Relaxed structures from a DFT study of Y on Cu's site at the coherent twin boundary on (111) in Cu (Fm-3m)

They can include metastable forms and reference structures, such as a clean host or a free molecule. Learned potentials proposed many of the starting structures, and made any amorphous part.

A guest at one site (Cu191Y), relaxed in r2SCAN:
192
Lattice="7.5852 -4.3793 0 0 8.7586 0 0 0 33.0426" pbc="T T T"
Cu 5.088 -2.937 2.068
Cu 3.817 -0.749 2.091
Cu 6.325 -0.699 2.091
Cu 2.497 1.442 2.068
Cu 5.028 1.448 2.091
Cu 3.768 3.63 2.091
Cu 1.26 3.681 2.091
Cu 2.558 5.827 2.091
Cu 0 5.875 2.068
Cu 1.335 -0.771 2.21
Cu 0 1.541 2.21
Cu 6.25 3.609 2.21
Cu 6.319 -3.648 4.194
Cu 2.568 -1.482 4.205
Cu 5.071 -1.465 4.153
Cu 1.266 0.731 4.194
Cu 3.781 0.72 4.153
Cu 6.318 0.744 4.153
Cu 2.515 2.915 4.153
Cu 5.018 2.897 4.205
Cu 0 2.965 4.205
Cu 1.267 5.124 4.153
Cu 3.804 5.1 4.153
Cu 0 7.297 4.194
Cu 3.809 -2.199 6.235
Cu 6.323 -2.186 6.23
Cu 0 0 6.243
Cu 2.53 -0.004 6.23
Cu 5.057 0 6.217
Cu 1.262 2.193 6.23
Cu 3.776 2.18 6.235
Cu 6.317 2.19 6.23
Cu 0 4.398 6.235
Cu 2.528 4.379 6.217
Cu 5.055 4.375 6.23
Cu 1.268 6.569 6.23
Cu 5.062 -2.922 8.295
Cu 1.266 -0.731 8.293
Cu 3.793 -0.731 8.287
Cu 6.322 -0.729 8.287
Cu 0 1.462 8.293
Cu 2.523 1.457 8.295
Cu 5.055 1.46 8.287
Cu 3.792 3.648 8.287
Cu 6.319 3.648 8.293
Cu 1.264 3.651 8.287
Cu 0 5.845 8.295
Cu 2.53 5.839 8.287
Cu 0 0 10.35
Cu 5.057 0 10.346
Cu 2.528 4.379 10.346
Cu 3.793 -2.19 10.351
Cu 6.322 -2.189 10.352
Cu 2.529 -0.001 10.352
Cu 1.263 2.191 10.352
Cu 3.792 2.189 10.351
Cu 6.32 2.19 10.352
Cu 0 4.38 10.351
Cu 5.056 4.378 10.352
Cu 1.266 6.569 10.352
Cu 6.321 -3.649 12.405
Cu 2.529 -1.46 12.406
Cu 5.057 -1.459 12.404
Cu 1.264 0.73 12.405
Cu 3.793 0.729 12.404
Cu 6.32 0.73 12.404
Cu 0 2.92 12.406
Cu 2.528 2.92 12.404
Cu 5.056 2.919 12.406
Cu 1.265 5.109 12.404
Cu 3.792 5.108 12.404
Cu 0 7.299 12.405
Cu 5.057 -2.919 14.46
Cu 1.265 -0.73 14.46
Cu 3.793 -0.73 14.461
Cu 6.321 -0.729 14.461
Cu 0 1.46 14.46
Cu 2.529 1.46 14.46
Cu 5.056 1.459 14.461
Cu 1.264 3.65 14.461
Cu 3.792 3.649 14.461
Cu 6.321 3.649 14.46
Cu 0 5.839 14.46
Cu 2.529 5.839 14.461
Cu 3.793 -2.19 16.516
Cu 6.321 -2.189 16.516
Cu 0 0 16.516
Cu 2.529 0 16.516
Cu 5.057 0 16.516
Cu 1.264 2.19 16.516
Cu 3.793 2.19 16.516
Cu 6.321 2.189 16.516
Cu 0 4.379 16.516
Cu 2.528 4.379 16.516
Cu 5.056 4.379 16.516
Cu 1.264 6.569 16.516
Cu 6.321 -3.649 18.571
Cu 2.529 -1.46 18.572
Cu 5.056 -1.459 18.571
Cu 1.265 0.73 18.571
Cu 3.793 0.73 18.571
Cu 6.321 0.729 18.571
Cu 0 2.92 18.572
Cu 2.529 2.92 18.571
Cu 5.057 2.919 18.572
Cu 1.264 5.109 18.571
Cu 3.792 5.109 18.571
Cu 0 7.298 18.571
Cu 5.056 -2.919 20.625
Cu 1.264 -0.73 20.627
Cu 3.793 -0.729 20.627
Cu 6.32 -0.73 20.627
Cu 0 1.46 20.627
Cu 2.529 1.46 20.625
Cu 5.057 1.459 20.627
Cu 1.265 3.649 20.627
Cu 6.321 3.649 20.627
Cu 3.792 3.65 20.627
Cu 0 5.839 20.625
Cu 2.528 5.838 20.627
Cu 3.792 -2.189 22.681
Cu 6.32 -2.19 22.68
Cu 0 0 22.682
Cu 2.529 0.001 22.68
Cu 5.057 0 22.685
Cu 1.266 2.189 22.68
Cu 3.793 2.19 22.681
Cu 6.322 2.189 22.68
Cu 0 4.379 22.681
Cu 2.528 4.379 22.685
Cu 5.056 4.381 22.68
Cu 1.263 6.568 22.68
Cu 6.319 -3.648 24.738
Cu 2.523 -1.457 24.737
Cu 5.055 -1.46 24.744
Cu 1.266 0.731 24.738
Cu 3.793 0.731 24.744
Cu 6.322 0.729 24.744
Cu 0 2.914 24.737
Cu 2.53 2.92 24.744
Cu 5.062 2.922 24.737
Cu 1.264 5.108 24.744
Cu 3.792 5.11 24.744
Cu 0 7.297 24.738
Cu 3.776 -2.18 26.796
Cu 6.317 -2.19 26.801
Cu 0 0 26.789
Cu 2.53 0.004 26.801
Cu 5.057 0 26.814
Cu 1.268 2.189 26.801
Cu 3.809 2.199 26.796
Cu 6.323 2.186 26.801
Cu 0 4.36 26.796
Cu 2.528 4.379 26.814
Cu 5.055 4.383 26.801
Cu 1.262 6.565 26.801
Cu 5.018 -2.897 28.826
Cu 1.266 -0.731 28.838
Cu 0 1.462 28.838
Cu 2.568 1.482 28.826
Cu 6.319 3.648 28.838
Cu 0 5.794 28.826
Cu 3.781 -0.72 28.879
Cu 6.318 -0.744 28.879
Cu 5.071 1.465 28.879
Cu 1.267 3.635 28.879
Cu 3.804 3.659 28.879
Cu 2.515 5.844 28.879
Cu 6.25 -3.609 30.822
Cu 1.335 0.771 30.822
Cu 0 7.217 30.822
Cu 5.028 -1.448 30.94
Cu 3.817 0.749 30.94
Cu 6.325 0.699 30.94
Cu 2.558 2.931 30.94
Cu 1.26 5.078 30.94
Cu 3.768 5.129 30.94
Cu 2.497 -1.442 30.963
Cu 0 2.884 30.963
Cu 5.088 2.937 30.963
Cu 3.793 -2.19 33.037
Cu 6.257 -2.079 33.037
Y 0 0 33.037
Cu 2.656 0 33.037
Cu 5.057 0 33.037
Cu 6.257 2.079 33.037
Cu 3.793 2.19 33.037
Cu 1.328 2.3 33.037
Cu 0 4.379 33.037
Cu 2.528 4.379 33.037
Cu 4.929 4.379 33.037
Cu 1.328 6.458 33.037
